Relaxed point defects in ZrPbO4 (P2/c)

Each is one defect in a periodic cell, named by the atoms that it adds and removes. Nearby atoms may have rearranged, and its site needn't be the most stable one. Unless it was free, the lattice is the bulk crystal's, which may come from another functional.

Zr in place of one O atom (O63Pb16Zr17, charge -2), loosely relaxed in r2SCAN:
96
Lattice="9.9986 -5.8835 0.0575 -9.9986 -5.8835 -0.0575 0.0329 -5.8835 -10.7184" pbc="T T T"
O -5.98 -12.24 -10.559
O 4.096 -12.271 -10.473
O -1.291 -15.292 -10.416
O -1.287 -6.583 -10.391
O -1.105 -12.342 -10.35
O 3.703 -9.556 -10.335
O -1.357 -9.492 -10.228
O -6.261 -9.701 -9.976
Zr -7.422 -11.258 -9.515
Zr -4.577 -10.759 -9.503
Pb -2.416 -13.705 -9.442
Zr 5.079 -10.758 -9.408
Pb 2.603 -13.459 -9.337
Zr 9.393 -10.93 -9.313
Zr -0.035 -10.821 -9.303
Pb -2.547 -7.895 -9.308
Pb 2.469 -8.135 -9.24
O -3.764 -12.412 -8.488
O 6.479 -9.516 -8.518
O 6.162 -12.343 -8.429
O 0.861 -12.355 -8.265
O 1.373 -9.741 -8.322
O -3.592 -9.487 -8.346
O 0.983 -5.814 -8.199
O -6.031 -11.455 -7.994
O -1.146 -14.278 -7.69
O 3.911 -11.262 -7.729
O -1.248 -11.219 -7.608
O -1.199 -8.187 -7.617
O -1.384 -5.427 -7.561
O -5.996 -8.239 -7.491
O 3.938 -8.473 -7.435
Pb -7.588 -9.687 -6.779
Zr -4.93 -6.898 -6.719
Zr 4.996 -6.931 -6.739
Zr -0.094 -12.786 -6.616
Pb 2.615 -10 -6.553
Pb -2.422 -9.85 -6.578
Pb 7.47 -9.791 -6.593
Zr 0.027 -6.802 -6.594
O 1.471 -8.089 -5.986
O -3.943 -11.129 -5.818
O -3.56 -8.148 -5.795
O 6.408 -8.088 -5.786
O 1.087 -11.171 -5.675
O 6.155 -11.107 -5.679
O 1.274 -13.914 -5.63
O 1.097 -5.342 -5.548
O -6.097 -6.367 -5.055
O 3.914 -6.4 -5.044
O -1.209 -12.181 -4.939
O -6.39 -9.404 -4.921
O -1.246 -9.343 -4.889
O 8.701 -9.322 -4.856
O -1.093 -6.378 -4.935
O 3.665 -9.423 -4.796
Zr -5.038 -10.644 -4.12
Pb 2.471 -7.603 -4.096
Zr 0.018 -10.669 -3.976
Zr 5.062 -10.668 -3.969
Pb -7.433 -7.668 -4.022
Pb -2.441 -7.687 -4.029
Pb 7.494 -7.677 -3.962
Zr 0.022 -4.744 -3.986
O 1.19 -9.186 -3.384
O -3.693 -9.372 -3.223
O -3.768 -6.391 -3.125
O 1.314 -3.454 -3.099
O 6.329 -9.314 -3.048
O 1.163 -6.324 -2.981
O 6.18 -6.32 -3.048
O 1.184 -12.224 -2.946
O -5.941 -5.434 -2.474
O -6.308 -8.226 -2.282
O 3.691 -8.047 -2.343
O 3.93 -5.273 -2.331
O -1.088 -5.245 -2.298
O -1.02 -11.126 -2.229
O -1.361 -8.162 -2.243
O -1.347 -2.222 -2.23
Pb 2.423 -9.842 -1.569
Pb -2.551 -9.851 -1.479
Zr -4.949 -6.933 -1.477
Zr 5.061 -6.934 -1.387
Pb 2.462 -4.072 -1.387
Pb -2.43 -3.947 -1.387
Zr 0.046 -6.942 -1.322
Zr 0.055 -1.068 -1.326
O -3.687 -8.236 -0.467
O 1.174 -8.221 -0.459
O -3.705 -5.385 -0.499
O 1.209 -2.463 -0.541
O 6.222 -5.312 -0.393
O -3.8 -2.488 -0.365
O 1.122 -5.336 -0.276
O -9.08 -5.453 -0.057

Zr in place of one O atom (O63Pb16Zr17, charge +3, atomic moments summing to 0.9 μB), loosely relaxed in r2SCAN:
96
Lattice="9.9986 -5.8835 0.0575 -9.9986 -5.8835 -0.0575 0.0329 -5.8835 -10.7184" pbc="T T T"
O -1.101 -6.699 -10.477
O -1.418 -9.501 -10.361
O -6.041 -12.334 -10.289
O 4.077 -12.229 -10.331
O 3.801 -9.413 -10.309
O -1.163 -15.636 -10.22
O 3.575 -15.212 -10.202
O -0.732 -12.423 -10.216
Zr 0.002 -14.273 -9.507
Pb -2.876 -13.31 -9.475
Zr -0.029 -10.509 -9.454
Zr 5.153 -10.663 -9.385
Pb -2.567 -7.814 -9.413
Zr -5.141 -10.562 -9.341
Pb 2.629 -7.868 -9.33
Zr 0.063 -5.485 -9.345
Pb 2.679 -13.057 -9.021
O 1.163 -15.593 -8.558
O 1.505 -9.667 -8.467
O 6.169 -12.31 -8.378
O -3.666 -9.413 -8.445
O 6.418 -9.402 -8.413
O 1.139 -6.778 -8.252
O -3.97 -12.057 -8.232
O -1.095 -14 -7.751
O -0.907 -11.258 -7.701
O 3.865 -11.299 -7.719
O -6.24 -11.223 -7.689
O -1.213 -8.351 -7.745
O -6.155 -8.324 -7.59
O 3.769 -8.276 -7.56
O -1.137 -5.502 -7.64
Pb -7.55 -9.88 -6.768
Pb -2.455 -9.918 -6.715
Pb 7.574 -9.895 -6.707
Zr -4.883 -6.96 -6.716
Pb 2.58 -9.929 -6.625
Zr 4.956 -6.897 -6.598
Zr -0.079 -7.099 -6.509
Zr -0.201 -12.775 -6.368
O 1.393 -13.983 -5.946
O -3.58 -8.178 -5.784
O 6.42 -8.13 -5.834
O 1.029 -5.295 -5.762
O 1.085 -11.21 -5.723
O 6.134 -11.152 -5.723
O -3.888 -11.128 -5.733
O 1.399 -8.235 -5.707
O -1.162 -9.263 -5.052
O 8.82 -9.19 -5.052
O -6.077 -6.441 -5.061
O -1.268 -12.157 -4.862
O -6.401 -9.457 -4.938
O 3.737 -9.419 -4.902
O -1.146 -6.371 -4.9
O 3.912 -6.402 -4.91
Pb -7.475 -7.741 -4.134
Zr -0.007 -4.707 -4.085
Zr 4.994 -10.769 -4.004
Zr -4.994 -10.646 -4.036
Zr 0.048 -10.577 -3.977
Pb -2.503 -7.733 -3.966
Pb 2.576 -7.746 -3.968
Pb 7.392 -7.742 -3.961
O 1.104 -12.325 -3.176
O -3.564 -9.466 -3.186
O 6.305 -9.45 -3.141
O 1.389 -9.405 -3.056
O 1.192 -6.315 -3.135
O 1.244 -3.425 -3.078
O -3.898 -6.422 -3.035
O 6.088 -6.398 -3.017
O -1 -11.162 -2.281
O -6.361 -8.148 -2.311
O -6.101 -5.249 -2.298
O -1.122 -5.236 -2.339
O 3.922 -5.239 -2.257
O -1.391 -2.335 -2.313
O -1.277 -8.161 -2.215
O 3.639 -8.14 -2.167
Zr 0.08 -6.745 -1.526
Zr 0.06 -1.151 -1.497
Pb -2.436 -9.893 -1.372
Zr -5.082 -6.879 -1.366
Pb -2.627 -4.019 -1.403
Zr 4.999 -6.88 -1.311
Pb 2.522 -3.955 -1.349
Pb 2.474 -9.848 -1.225
O -3.728 -8.272 -0.622
O 1.115 -8.2 -0.485
O 6.24 -8.256 -0.407
O -8.84 -5.473 -0.432
O 1.143 -5.248 -0.368
O -3.888 -5.345 -0.275
O 6.232 -5.309 -0.331
O 1.28 -2.392 -0.325

Zr in place of one O atom (O63Pb16Zr17, charge +5, atomic moments summing to 0.8 μB), loosely relaxed in r2SCAN:
96
Lattice="9.9986 -5.8835 0.0575 -9.9986 -5.8835 -0.0575 0.0329 -5.8835 -10.7184" pbc="T T T"
O -1.093 -6.689 -10.483
O 4.051 -12.161 -10.423
O -1.437 -9.482 -10.357
O 3.816 -9.388 -10.352
O -6.011 -12.356 -10.285
O -1.141 -15.606 -10.222
O 3.629 -15.235 -10.232
O -0.912 -12.491 -10.209
Zr 0.001 -14.281 -9.464
Pb -2.856 -13.281 -9.478
Zr 5.128 -10.628 -9.372
Zr -0.042 -10.469 -9.437
Pb -2.582 -7.797 -9.421
Zr 0.071 -5.496 -9.355
Pb 2.857 -13.339 -9.254
Zr -5.1 -10.612 -9.341
Pb 2.629 -7.87 -9.33
O 1.189 -15.565 -8.529
O 1.489 -9.629 -8.458
O 6.453 -9.32 -8.495
O 6.136 -12.297 -8.397
O -3.687 -9.41 -8.442
O -3.871 -12.092 -8.228
O 1.157 -6.751 -8.237
O -1.193 -13.924 -7.811
O 3.85 -11.299 -7.75
O -6.191 -11.227 -7.687
O -0.89 -11.244 -7.704
O -1.231 -8.328 -7.746
O -1.135 -5.463 -7.652
O -6.185 -8.34 -7.613
O 3.792 -8.288 -7.568
Pb -7.561 -9.92 -6.747
Pb -2.464 -9.898 -6.715
Pb 7.562 -9.879 -6.729
Zr -4.891 -6.915 -6.701
Pb 2.577 -9.942 -6.629
Zr 4.954 -6.909 -6.58
Zr -0.076 -7.094 -6.504
Zr -0.208 -12.757 -6.359
O 1.38 -13.984 -5.969
O -3.615 -8.171 -5.78
O 6.413 -8.151 -5.833
O 1.068 -11.211 -5.711
O -3.892 -11.125 -5.744
O 6.114 -11.132 -5.745
O 1.383 -8.248 -5.696
O 1.027 -5.309 -5.743
O 8.827 -9.181 -5.082
O -6.083 -6.432 -5.052
O -6.406 -9.444 -4.965
O -1.195 -9.268 -5.034
O -1.266 -12.154 -4.851
O 3.708 -9.435 -4.878
O -1.157 -6.367 -4.898
O 3.918 -6.406 -4.907
Zr -4.994 -10.618 -4.051
Pb -7.493 -7.742 -4.142
Zr -0.029 -4.701 -4.077
Zr 4.993 -10.764 -3.995
Zr 0.041 -10.569 -3.969
Pb 7.406 -7.756 -3.97
Pb -2.509 -7.735 -3.965
Pb 2.565 -7.739 -3.966
O 1.125 -12.302 -3.158
O -3.616 -9.416 -3.12
O 6.297 -9.439 -3.123
O 1.178 -6.311 -3.119
O 1.226 -3.417 -3.057
O 1.34 -9.354 -3.002
O -3.888 -6.417 -3.021
O 6.119 -6.366 -3.044
O -0.99 -11.181 -2.275
O -6.37 -8.159 -2.318
O -6.058 -5.261 -2.257
O -1.119 -5.247 -2.321
O 3.908 -5.243 -2.29
O -1.388 -2.354 -2.32
O -1.269 -8.193 -2.201
O 3.635 -8.149 -2.157
Zr 0.053 -6.76 -1.54
Zr 0.062 -1.183 -1.509
Pb -2.427 -9.923 -1.374
Zr -5.084 -6.927 -1.378
Zr 5.037 -6.876 -1.385
Pb -2.638 -4.033 -1.39
Pb 2.478 -9.882 -1.26
Pb 2.498 -3.993 -1.341
O -3.614 -8.219 -0.512
O 6.218 -8.256 -0.405
O 1.208 -8.117 -0.369
O -8.814 -5.466 -0.423
O 1.087 -5.299 -0.304
O 6.221 -5.301 -0.326
O 1.262 -2.425 -0.308
O -3.816 -5.42 -0.22

Zr in place of one O atom (O63Pb16Zr17, charge -1, atomic moments summing to 0.9 μB), loosely relaxed in r2SCAN:
96
Lattice="9.9986 -5.8835 0.0575 -9.9986 -5.8835 -0.0575 0.0329 -5.8835 -10.7184" pbc="T T T"
O -9.064 -11.327 -10.768
O -5.999 -12.18 -10.573
O -1.273 -15.275 -10.43
O -1.083 -12.348 -10.354
O 4.063 -12.281 -10.449
O -1.303 -6.576 -10.39
O 3.707 -9.549 -10.337
O -1.364 -9.501 -10.22
O -6.317 -9.64 -9.936
Zr -7.45 -11.244 -9.498
Zr -4.597 -10.739 -9.507
Pb -2.409 -13.692 -9.439
Pb 2.625 -13.426 -9.36
Zr 5.084 -10.73 -9.388
Zr 9.371 -10.924 -9.305
Zr -0.018 -10.81 -9.334
Pb -2.556 -7.893 -9.309
Pb 2.467 -8.126 -9.246
O -3.756 -12.383 -8.498
O 6.504 -9.517 -8.523
O 6.141 -12.351 -8.428
O 0.949 -12.403 -8.309
O 1.382 -9.748 -8.332
O -3.638 -9.461 -8.321
O 0.964 -5.812 -8.19
O -6.029 -11.443 -7.999
O -1.131 -14.276 -7.69
O 3.933 -11.23 -7.721
O -1.196 -11.237 -7.635
O -1.208 -8.204 -7.62
O -6.183 -8.087 -7.595
O -1.398 -5.441 -7.551
O 3.946 -8.463 -7.448
Pb -7.609 -9.72 -6.745
Zr -4.93 -6.904 -6.717
Zr 5.004 -6.927 -6.744
Zr -0.057 -12.792 -6.627
Pb 2.623 -9.99 -6.556
Pb -2.405 -9.871 -6.597
Pb 7.476 -9.793 -6.587
Zr 0.011 -6.816 -6.585
O 1.466 -8.098 -5.981
O -3.921 -11.138 -5.817
O -3.582 -8.163 -5.809
O 6.408 -8.098 -5.785
O 1.097 -11.174 -5.682
O 6.125 -11.121 -5.715
O 1.264 -13.932 -5.616
O 1.09 -5.362 -5.53
O -6.095 -6.371 -5.062
O 3.911 -6.391 -5.053
O -1.187 -12.205 -4.959
O -6.343 -9.37 -4.959
O -1.245 -9.353 -4.904
O -1.106 -6.391 -4.926
O -1.309 -3.468 -4.9
O 3.665 -9.42 -4.791
Zr -5.03 -10.65 -4.126
Pb 2.473 -7.609 -4.097
Zr 0.021 -10.674 -3.979
Zr 5.069 -10.671 -3.98
Pb -7.429 -7.666 -4.018
Pb -2.45 -7.712 -4.031
Pb 7.506 -7.682 -3.964
Zr 0.015 -4.763 -3.964
O 1.181 -9.184 -3.351
O -3.684 -9.385 -3.219
O 6.337 -9.327 -3.051
O -3.767 -6.398 -3.126
O 1.339 -3.476 -3.117
O 1.164 -6.347 -2.966
O 6.176 -6.338 -3.048
O 1.184 -12.223 -2.943
O -5.947 -5.432 -2.489
O -6.301 -8.221 -2.281
O 3.692 -8.05 -2.336
O -1.065 -5.274 -2.259
O 3.938 -5.275 -2.334
O -1.036 -11.134 -2.242
O -1.348 -8.168 -2.239
O -1.337 -2.239 -2.23
Pb 2.448 -9.863 -1.568
Pb -2.556 -9.856 -1.467
Zr -4.947 -6.922 -1.473
Zr 5.061 -6.936 -1.392
Pb 2.471 -4.066 -1.39
Pb -2.428 -3.955 -1.39
Zr 0.053 -6.965 -1.315
Zr 0.048 -1.063 -1.321
O -3.687 -8.231 -0.462
O -3.709 -5.378 -0.492
O 1.203 -2.466 -0.548
O 6.196 -5.316 -0.384
O -3.815 -2.497 -0.357
O 1.25 -8.181 -0.327
O 1.13 -5.341 -0.293

Pb in place of one O atom (O63Pb17Zr16, charge +2), loosely relaxed in r2SCAN:
96
Lattice="9.9986 -5.8835 0.0575 -9.9986 -5.8835 -0.0575 0.0329 -5.8835 -10.7184" pbc="T T T"
O -1.185 -6.705 -10.566
O -6.077 -12.383 -10.448
O -0.979 -12.386 -10.393
O 3.982 -12.242 -10.386
O -1.387 -9.546 -10.308
O 3.742 -9.425 -10.324
O -1.219 -15.408 -10.236
O -6.39 -9.491 -10.21
Zr 9.805 -11.193 -9.622
Zr -4.937 -10.8 -9.491
Zr 0.061 -10.699 -9.468
Pb -2.337 -13.661 -9.4
Pb 2.641 -13.466 -9.408
Zr 5.059 -10.651 -9.362
Pb -2.613 -7.878 -9.424
Pb 2.551 -7.764 -9.374
O -3.683 -12.358 -8.484
O -3.758 -9.457 -8.455
O 1.367 -9.463 -8.463
O 1.07 -12.39 -8.402
O 6.119 -12.324 -8.412
O 6.41 -9.406 -8.429
O 1.07 -6.463 -8.437
O -5.968 -11.528 -7.965
O 3.907 -11.167 -7.698
O -1.103 -11.058 -7.737
O 3.77 -8.286 -7.65
O -6.389 -8.112 -7.682
O -1.375 -8.126 -7.678
O -1.104 -5.247 -7.728
Pb 0.637 -15.265 -7.505
O -1.252 -14.019 -7.471
Zr 5.139 -6.998 -6.799
Zr -5.029 -6.924 -6.762
Pb -2.52 -9.822 -6.72
Pb 2.563 -9.835 -6.689
Zr -0.046 -12.425 -6.574
Pb 7.419 -9.939 -6.626
Zr -0.039 -6.958 -6.646
Pb -6.916 -10.294 -6.406
O 1.142 -13.923 -5.787
O -3.936 -11.156 -5.848
O -3.676 -8.162 -5.836
O 1.413 -8.081 -5.804
O 0.825 -5.19 -5.816
O 6.051 -11.204 -5.704
O 1.081 -10.985 -5.658
O 6.361 -8.223 -5.738
O 3.916 -6.376 -5.066
O 3.825 -12.271 -5.022
O -1.287 -9.359 -4.997
O -1.165 -6.452 -4.978
O -1.353 -3.595 -4.967
O -1.212 -12.175 -4.92
O 3.695 -9.403 -4.897
O -6.039 -9.263 -4.613
Pb -7.483 -7.747 -4.12
Zr -4.842 -10.739 -3.993
Zr 4.966 -10.74 -3.969
Pb 7.531 -7.798 -4.001
Pb -2.518 -7.742 -4.031
Pb 2.587 -7.72 -3.998
Zr -0.041 -4.827 -3.987
Zr -0.037 -10.556 -3.894
O 1.1 -12.301 -3.17
O 6.33 -9.474 -3.105
O -3.592 -9.432 -3.086
O -3.937 -6.482 -3.106
O 1.155 -6.41 -3.1
O 1.284 -3.49 -3.099
O 1.363 -9.364 -3.025
O 6.191 -6.476 -3.015
O -1.215 -8.306 -2.317
O -1.124 -5.411 -2.31
O -6.1 -5.311 -2.314
O 3.938 -5.325 -2.317
O -1.303 -2.446 -2.332
O -1.057 -11.233 -2.242
O 3.699 -8.175 -2.195
O -6.451 -8.112 -2.216
Zr 0.098 -1.225 -1.547
Zr -4.985 -7.013 -1.379
Zr 0.07 -6.978 -1.387
Pb -2.523 -4.083 -1.401
Pb 2.541 -4.013 -1.371
Pb -2.453 -9.891 -1.333
Pb 2.54 -9.891 -1.276
Zr 5.057 -6.909 -1.337
O -3.875 -5.398 -0.458
O 1.124 -11.311 -0.44
O 6.246 -8.307 -0.42
O -3.586 -8.229 -0.442
O 1.171 -5.341 -0.415
O 1.261 -2.406 -0.368
O 1.354 -8.216 -0.325
O 6.166 -5.317 -0.334

Pb in place of one O atom (O63Pb17Zr16, charge +4), loosely relaxed in r2SCAN:
96
Lattice="9.9986 -5.8835 0.0575 -9.9986 -5.8835 -0.0575 0.0329 -5.8835 -10.7184" pbc="T T T"
O 3.986 -12.096 -10.56
O -1.207 -6.834 -10.57
O -6.113 -12.325 -10.376
O -1.418 -9.663 -10.268
O 3.761 -9.403 -10.313
O -1.337 -15.538 -10.189
O -0.864 -12.681 -10.186
O -6.407 -9.406 -10.122
Zr -0.262 -5.506 -9.554
Pb -2.64 -13.572 -9.396
Zr -5.027 -10.755 -9.399
Zr 0.036 -10.742 -9.389
Zr 5.156 -10.619 -9.437
Pb -2.619 -7.974 -9.394
Pb 2.547 -7.808 -9.365
Pb 3.029 -13.253 -9.259
Pb 0.394 -14.537 -9.081
O 6.045 -12.409 -8.48
O 1.382 -9.535 -8.478
O 1.176 -12.475 -8.396
O -3.945 -12.317 -8.385
O -3.733 -9.515 -8.388
O 6.387 -9.421 -8.38
O 1.084 -6.556 -8.389
O 3.86 -11.305 -7.827
O -6.183 -11.248 -7.696
O -1.338 -8.199 -7.651
O -1.093 -5.335 -7.673
O -1.293 -13.981 -7.632
O -1.042 -11.189 -7.641
O 3.72 -8.244 -7.606
O -6.32 -8.247 -7.538
Pb -2.462 -9.898 -6.668
Pb 2.58 -9.911 -6.71
Zr -4.888 -6.9 -6.683
Pb -7.411 -9.96 -6.608
Pb 7.557 -9.89 -6.639
Zr -0.01 -7.001 -6.608
Zr 4.996 -6.958 -6.607
Zr -0.008 -12.66 -6.505
O 1.339 -14.121 -5.877
O -3.89 -11.188 -5.78
O -3.634 -8.19 -5.774
O 1.366 -8.222 -5.756
O 6.385 -8.193 -5.774
O 6.093 -11.162 -5.735
O 1.146 -11.147 -5.69
O 1.075 -5.298 -5.746
O -6.101 -6.416 -5.055
O -1.106 -6.417 -4.953
O 3.897 -6.407 -4.95
O -1.276 -3.523 -4.97
O -1.115 -12.258 -4.896
O -6.29 -9.415 -4.921
O -1.259 -9.372 -4.943
O 3.708 -9.432 -4.93
Pb -7.451 -7.749 -4.106
Zr -4.928 -10.672 -4.049
Zr 4.977 -10.726 -3.961
Pb 2.559 -7.76 -3.995
Pb 7.507 -7.782 -3.995
Pb -2.48 -7.724 -3.986
Zr 0.007 -4.793 -3.991
Zr 0.051 -10.597 -3.949
O 1.174 -12.297 -3.144
O -3.606 -9.42 -3.125
O 6.321 -9.443 -3.096
O -3.901 -6.433 -3.056
O 1.18 -6.393 -3.083
O 6.184 -6.412 -3.078
O 1.292 -3.462 -3.069
O 1.319 -9.334 -2.964
O -1.014 -11.218 -2.288
O -6.322 -8.188 -2.312
O -1.082 -5.354 -2.285
O -6.096 -5.267 -2.275
O 3.947 -5.288 -2.329
O -1.325 -2.425 -2.319
O -1.285 -8.2 -2.212
O 3.708 -8.201 -2.204
Zr 0.085 -1.203 -1.56
Pb -2.431 -9.892 -1.383
Zr -5.035 -6.942 -1.363
Zr 0.111 -6.909 -1.425
Zr 5.104 -6.921 -1.436
Pb -2.552 -4.078 -1.393
Pb 2.546 -4.02 -1.346
Pb 2.515 -9.848 -1.215
O -3.691 -8.264 -0.434
O 6.217 -8.317 -0.403
O 1.088 -5.281 -0.387
O 6.215 -5.327 -0.374
O 1.331 -2.332 -0.414
O 1.058 -11.221 -0.346
O 1.464 -8.046 -0.299
O -3.872 -5.389 -0.335

Pb in place of one O atom (O63Pb17Zr16, charge +6), loosely relaxed in r2SCAN:
96
Lattice="9.9986 -5.8835 0.0575 -9.9986 -5.8835 -0.0575 0.0329 -5.8835 -10.7184" pbc="T T T"
O -6.22 -9.593 -10.476
O -1.351 -15.402 -10.398
O -6.018 -12.344 -10.417
O -1.085 -6.472 -10.351
O 3.863 -12.352 -10.295
O -1.377 -9.475 -10.326
O 3.654 -9.43 -10.26
O -0.998 -12.381 -10.217
Pb 2.671 -13.911 -9.62
Pb -2.515 -13.713 -9.488
Zr -4.851 -10.765 -9.482
Pb 2.469 -7.661 -9.479
Zr -0.052 -16.579 -9.378
Zr 4.972 -10.677 -9.396
Zr -0.107 -10.589 -9.36
Pb -2.482 -7.757 -9.43
O 1.44 -15.312 -8.516
O -3.737 -12.275 -8.47
O 1.38 -9.474 -8.459
O 6.115 -12.314 -8.412
O 6.234 -9.446 -8.394
O -3.72 -9.325 -8.4
O 1.13 -6.411 -8.354
O -1.209 -14.484 -7.935
O -5.961 -11.113 -7.742
O -1.2 -8.385 -7.739
O 3.755 -7.971 -7.719
O -1.194 -5.467 -7.732
O -0.938 -11.483 -7.592
O 3.736 -11.109 -7.595
O -6.441 -8.013 -7.638
Pb -7.507 -10.075 -6.801
Zr -4.695 -7.047 -6.767
Pb 2.321 -12.367 -6.68
Pb 7.472 -10.013 -6.716
Pb -2.406 -9.916 -6.709
Pb 2.583 -9.35 -6.678
Zr -0.065 -6.948 -6.705
Zr 5.128 -6.816 -6.691
Zr -0.814 -13.211 -6.441
O 6.845 -7.88 -6.013
O 1.108 -13.871 -5.926
O 6.032 -11.227 -5.759
O -3.889 -11.085 -5.76
O 1.224 -10.875 -5.78
O -3.536 -8.218 -5.764
O 0.989 -5.216 -5.761
O 1.388 -7.938 -5.664
O -6.227 -6.557 -5.151
O -6.442 -9.416 -5.049
O -1.195 -9.354 -5.009
O 8.777 -9.264 -5.044
O -1.181 -6.362 -5.022
O 3.954 -6.406 -5.006
O 3.826 -9.292 -4.944
O -1.26 -12.209 -4.786
Zr 4.939 -10.754 -4.01
Zr -5.05 -10.657 -4.036
Zr 0.001 -10.651 -3.978
Pb -2.424 -7.745 -3.967
Zr -0.067 -4.825 -4.003
Pb -7.503 -7.867 -3.874
Pb 7.383 -7.747 -3.866
Pb 2.575 -7.622 -3.868
O -3.626 -9.47 -3.177
O 6.316 -9.503 -3.198
O 1.381 -9.419 -3.16
O -3.96 -6.496 -3.175
O 1.113 -12.337 -3.097
O 1.281 -3.586 -3.07
O 1.077 -6.385 -2.999
O 6.034 -6.404 -3.009
O -6.179 -5.445 -2.44
O -1.048 -11.168 -2.283
O -6.255 -8.381 -2.273
O 3.801 -5.374 -2.317
O -1.144 -5.335 -2.286
O -1.373 -2.349 -2.257
O 3.684 -8.261 -2.17
O -1.3 -8.221 -2.235
Pb 2.445 -10.039 -1.423
Pb -2.54 -9.946 -1.401
Zr -4.992 -6.988 -1.409
Pb -2.549 -4.018 -1.41
Zr -0.037 -1.047 -1.354
Zr -0.035 -6.921 -1.293
Zr 4.982 -6.926 -1.307
Pb 2.447 -4.112 -1.256
O -3.709 -8.271 -0.487
O 1.293 -8.305 -0.48
O -3.841 -5.385 -0.481
O 1.283 -2.358 -0.47
O 6.295 -8.234 -0.416
O 1.106 -11.267 -0.319
O 6.023 -5.31 -0.339
O 1.085 -5.364 -0.181

Pb in place of one O atom (O63Pb17Zr16, charge -2), loosely relaxed in r2SCAN:
96
Lattice="9.9986 -5.8835 0.0575 -9.9986 -5.8835 -0.0575 0.0329 -5.8835 -10.7184" pbc="T T T"
O -1.091 -12.351 -10.443
O -6.07 -12.326 -10.378
O -6.355 -9.515 -10.433
O -1.016 -6.502 -10.371
O 4.073 -12.269 -10.313
O -1.397 -9.557 -10.252
O 3.737 -9.408 -10.317
O -1.307 -15.354 -10.25
Pb 2.336 -13.691 -9.734
Zr 0.034 -10.703 -9.461
Zr 0.052 -16.633 -9.379
Pb -2.454 -13.592 -9.392
Zr 5.088 -10.681 -9.416
Zr -4.972 -10.589 -9.405
Pb -2.404 -7.778 -9.447
Pb 2.489 -7.741 -9.421
O 1.356 -9.469 -8.66
O 6.415 -12.206 -8.469
O 6.307 -9.326 -8.462
O -3.9 -9.092 -8.506
O 1.317 -15.417 -8.406
O -3.75 -12.166 -8.416
O 1.134 -6.463 -8.38
O -0.365 -11.816 -7.872
O 4.278 -11.265 -7.679
O -6.048 -11.115 -7.738
O -1.206 -8.123 -7.698
O 3.716 -8.005 -7.668
O -1.079 -5.265 -7.67
O -1.374 -14.176 -7.643
O -6.281 -8.213 -7.501
Pb 2.306 -12.238 -7.188
Zr -4.661 -7.123 -6.986
Pb -2.323 -10.068 -6.776
Pb -7.464 -9.895 -6.744
Pb 7.438 -9.92 -6.721
Zr -0.041 -6.861 -6.68
Zr 5.041 -6.815 -6.667
Pb 2.55 -9.523 -6.513
Zr -0.392 -13.102 -6.216
O -3.603 -8.26 -5.752
O 6.328 -8.183 -5.817
O -3.797 -5.418 -5.778
O 1.331 -14.072 -5.729
O -4.021 -11.175 -5.691
O 1.065 -5.173 -5.729
O 0.755 -11.445 -5.553
O 1.343 -7.901 -5.636
O 3.827 -12.355 -5.156
O 8.781 -9.163 -5.012
O 3.841 -6.396 -4.984
O -1.159 -6.297 -4.981
O -6.391 -9.455 -4.901
O -1.179 -9.263 -4.864
O -1.493 -12.229 -4.803
O 3.907 -9.266 -4.646
Zr 4.966 -10.838 -4.1
Zr -0.023 -4.728 -4.063
Zr -4.995 -10.676 -4.038
Zr -0.074 -10.654 -3.962
Pb -7.441 -7.741 -4.004
Pb -2.481 -7.741 -4.048
Pb 7.279 -7.834 -3.897
Pb 2.574 -7.637 -3.86
O 1.45 -9.504 -3.274
O 6.329 -9.591 -3.127
O -3.646 -9.461 -3.098
O -3.902 -6.496 -3.067
O 1.081 -6.341 -3.068
O 1.312 -3.526 -3.073
O 1.133 -12.353 -3.017
O 6.017 -6.442 -3.004
O -6.12 -5.416 -2.424
O -6.283 -8.235 -2.271
O -1.348 -8.19 -2.268
O 3.829 -5.352 -2.285
O -1.126 -5.265 -2.348
O -1.376 -2.355 -2.264
O -1.077 -11.194 -2.227
O 3.605 -8.16 -2.064
Pb 2.471 -10.026 -1.447
Zr -0.035 -6.916 -1.427
Pb -2.538 -4.051 -1.376
Zr -0.013 -1.084 -1.38
Pb -2.464 -9.856 -1.337
Zr -4.995 -6.947 -1.329
Pb 2.506 -4.035 -1.325
Zr 5.004 -6.911 -1.246
O 1.11 -8.426 -0.783
O 6.36 -8.231 -0.468
O 1.3 -2.381 -0.482
O 1.147 -11.291 -0.36
O -3.653 -8.18 -0.435
O -3.923 -5.299 -0.395
O 6.195 -5.305 -0.389
O 1.173 -5.424 -0.325
